Relaxed structures: Fm-3m Rh(111) on P63/mmc YSF(0001)

9 cells of Rh(111) on 4 of YSF(0001), with [01-1] along [2-1-10]; the film is strained by +0.1% and +0.1% in the plane and +0.2% along its normal. The learned potential PET-MAD placed the film on the substrate, for up to three pairs of terminations. DFT then relaxed up to 6 Å on each side of the interface, with the rest of the substrate held and the rest of the film rigid, and the same atoms of each slab alone.

The interface (F24Rh54S24Y24), relaxed in r2SCAN+rVV10:
126
Lattice="-4.0266 6.9743 0 -4.0266 -6.9743 0 0 0 51.2" pbc="T T F"
F -2.257 -3.344 6.628
F -6.25 -1.019 6.556
F -0.243 0.143 6.628
F -4.237 2.468 6.556
Y -6.278 1.291 6.931
Y -4.265 4.778 6.931
S -6.051 1.169 9.44
S -4.038 4.656 9.44
S -4 -2.343 9.499
S -1.987 1.145 9.499
Y -5.984 -3.523 10.873
Y -3.971 -0.036 10.873
Y -2.066 -3.457 10.956
Y -0.053 0.03 10.956
S -4.027 -4.65 12.359
S -6.04 -1.162 12.359
S -2.013 -1.162 12.359
S -4.027 2.325 12.359
Y -4.027 -4.65 15.093
F -2.013 -3.487 15.093
F -4.027 -2.325 15.093
Y -6.04 -1.162 15.093
Y -2.013 -1.162 15.093
F -4.027 0 15.093
F 0 0 15.093
F -6.04 1.162 15.093
F -2.013 1.162 15.093
Y -4.027 2.325 15.093
F -2.013 3.487 15.093
F -4.027 4.65 15.093
S -4.027 -4.65 17.828
S -6.04 -1.162 17.828
S -2.013 -1.162 17.828
S -4.027 2.325 17.828
Y -2.013 -3.487 19.27
Y -4.027 0 19.27
Y 0 0 19.27
Y -2.013 3.487 19.27
S -4.027 -2.325 20.713
S -6.04 1.162 20.713
S -2.013 1.162 20.713
S -4.027 4.65 20.713
F -4.027 -4.65 23.447
F -2.013 -3.487 23.447
Y -4.027 -2.325 23.447
F -6.04 -1.162 23.447
F -2.013 -1.162 23.447
F -4.027 0 23.447
F 0 0 23.447
Y -6.04 1.162 23.447
Y -2.013 1.162 23.447
F -4.027 2.325 23.447
F -2.013 3.487 23.447
Y -4.027 4.65 23.447
S -4.082 -2.272 26.197
S -5.968 1.11 26.163
S -2.041 1.197 26.21
S -3.934 4.635 26.161
Y -4.023 -6.963 27.544
Y -2.013 -3.476 27.481
Y -6 -3.497 27.714
Y -3.984 0.001 27.723
S -3.926 -4.675 29.046
S -1.935 -1.224 29.032
S -4.115 2.407 29.08
S -6.081 -1.114 29.181
Y -4.176 4.708 30.946
Y -6.26 1.248 31.024
F -7.952 -0.133 31.281
F -5.844 3.384 31.442
F -2.585 3.533 31.648
F -4.313 0.769 31.677
Rh -4.189 1.131 33.814
Rh -5.555 3.489 33.845
Rh -2.819 3.487 33.802
Rh -4.183 -3.495 33.896
Rh -5.535 -1.167 33.9
Rh -2.843 -1.172 33.89
Rh -1.48 1.144 33.886
Rh -6.888 1.151 33.906
Rh -4.186 5.826 33.862
Rh -4.204 -5.045 36.048
Rh -5.545 -2.723 36.019
Rh -2.844 -2.722 36.026
Rh -4.193 -0.388 36.031
Rh -1.508 -0.394 36.043
Rh -5.519 1.926 36.004
Rh -2.863 1.935 35.969
Rh -4.188 4.252 35.968
Rh -6.869 -0.406 36.061
Rh -4.192 -6.615 38.204
Rh -5.538 -4.287 38.197
Rh -2.848 -4.287 38.192
Rh -6.877 -1.977 38.201
Rh -4.191 -1.966 38.193
Rh -1.509 -1.967 38.19
Rh -5.529 0.363 38.2
Rh -2.849 0.365 38.191
Rh -4.192 2.688 38.174
Rh -4.191 -3.5 40.395
Rh -5.533 -1.175 40.395
Rh -2.849 -1.175 40.395
Rh -6.875 1.15 40.395
Rh -4.191 1.15 40.395
Rh -1.506 1.15 40.395
Rh -5.533 3.474 40.395
Rh -2.849 3.474 40.395
Rh -4.191 5.799 40.395
Rh -4.189 -5.054 42.561
Rh -5.531 -2.729 42.561
Rh -2.847 -2.729 42.561
Rh -6.873 -0.404 42.561
Rh -4.189 -0.404 42.561
Rh -1.504 -0.404 42.561
Rh -5.531 1.921 42.561
Rh -2.847 1.921 42.561
Rh -4.189 4.246 42.561
Rh -4.188 -6.601 44.7
Rh -5.53 -4.277 44.7
Rh -2.846 -4.277 44.7
Rh -6.873 -1.952 44.7
Rh -4.188 -1.952 44.7
Rh -1.504 -1.952 44.7
Rh -5.53 0.373 44.7
Rh -2.846 0.373 44.7
Rh -4.188 2.698 44.7

The strained slab of Fm-3m Rh(111) alone (Rh54), relaxed in r2SCAN+rVV10:
54
Lattice="-4.0266 6.9743 0 -4.0266 -6.9743 0 0 0 24" pbc="T T F"
Rh -4.167 -3.481 6.579
Rh -5.51 -1.156 6.579
Rh -2.825 -1.156 6.579
Rh -6.852 1.168 6.579
Rh -4.167 1.168 6.579
Rh -1.483 1.168 6.579
Rh -5.51 3.493 6.579
Rh -2.825 3.493 6.579
Rh -4.167 5.818 6.579
Rh -4.167 -5.027 8.724
Rh -5.509 -2.703 8.724
Rh -2.825 -2.702 8.724
Rh -6.852 -0.378 8.724
Rh -4.167 -0.378 8.724
Rh -1.483 -0.378 8.724
Rh -5.509 1.947 8.724
Rh -2.825 1.947 8.724
Rh -4.167 4.272 8.724
Rh -4.168 -6.601 10.899
Rh -5.51 -4.277 10.899
Rh -2.825 -4.277 10.899
Rh -6.852 -1.952 10.899
Rh -4.167 -1.952 10.899
Rh -1.483 -1.952 10.899
Rh -5.51 0.373 10.899
Rh -2.825 0.373 10.898
Rh -4.167 2.698 10.898
Rh -4.168 -3.482 13.1
Rh -5.51 -1.157 13.1
Rh -2.825 -1.157 13.1
Rh -6.852 1.167 13.1
Rh -4.168 1.167 13.1
Rh -1.483 1.167 13.1
Rh -5.51 3.492 13.1
Rh -2.825 3.492 13.1
Rh -4.168 5.817 13.1
Rh -4.166 -5.036 15.266
Rh -5.508 -2.711 15.266
Rh -2.824 -2.711 15.266
Rh -6.85 -0.386 15.266
Rh -4.166 -0.386 15.266
Rh -1.481 -0.386 15.266
Rh -5.508 1.938 15.266
Rh -2.824 1.938 15.266
Rh -4.166 4.263 15.266
Rh -4.165 -6.584 17.404
Rh -5.507 -4.259 17.404
Rh -2.823 -4.259 17.404
Rh -6.849 -1.934 17.404
Rh -4.165 -1.934 17.404
Rh -1.481 -1.934 17.404
Rh -5.507 0.39 17.404
Rh -2.823 0.39 17.404
Rh -4.165 2.715 17.404
